Tetragonal ScZrRh6 from first principles

The starting structure is a guess, made by putting other elements into another crystal's structure, and relaxing or resizing it with learned potentials.

How was it computed?
Structure relaxed by r2SCAN in a DFT program. Also run on that structure: the hybrid HSE06. Relaxed separately: PBEsol.

Computing times, on virtual CPUs of a shared AMD EPYC server
Method | k-points | One run
r2SCAN | 7×7×10 | 74 s on 1 CPU
PBEsol | 7×7×10 | 46 s on 1 CPU
r2SCAN+SOC | 7×7×10 | 82 s on 2 CPUs
HSE06 | 6×6×8 | 53 s on 6 CPUs
HSE12 | 6×6×8 | 68 s on 6 CPUs
One run is the wall time to compute the 8-atom cell from scratch, at fixed geometry with those k-points, plus any analysis of its bands, orbitals and charges, which differs between methods.

The resistivity is only the part that phonons cause in a perfect, ordered crystal, by the Boltzmann equation with harmonic phonons and no thermal expansion. In tests, half of 74 compounds measured 1.1 to 2 times r2SCAN's value, or 1.2 to 2.1 times PBEsol's, in part from their defects. A quarter measured more, carbides often several times as much, and a few about a third less than was computed. The mean over directions is the inverse of the mean conductivity, and is near a polycrystal's value. HSE06 tends to make a metal's bands too wide and its moments too large, so a GGA is often nearer to measurement. The density of states is a broadened average over interpolated bands, and can be 20% or more from the value at the Fermi level itself.

Where are the atoms?
Tetragonal, P4/mmm (No. 123), with a = 5.537 Å, c = 3.911 Å
Sc 1a (0, 0, 0)
Zr 1c (1/2, 1/2, 0)
Rh 2f (0, 1/2, 0), 4k (0.249, 0.249, 1/2)

What does the calculation predict?
Property | r2SCAN | HSE06 | PBEsol
Formation energy (eV/atom) | −0.698 | n/a | −0.643
Volume per atom (Å³) | 14.99 | n/a | 14.70
Resistivity from phonons at 300 K (mean over directions), in μΩ cm | 14.7 | n/a | 15.9
Bulk modulus (GPa) | n/a | n/a | 225
Density of states at E_F (states/eV per atom) | 0.84 | 0.63 | 0.95

It has no band gap in r2SCAN, and the states at the Fermi level are mainly Rh d. It has none in HSE06 or HSE12 either.

What is known of its stability?
At 0 K, r2SCAN finds no imaginary vibration in a supercell of 96 atoms.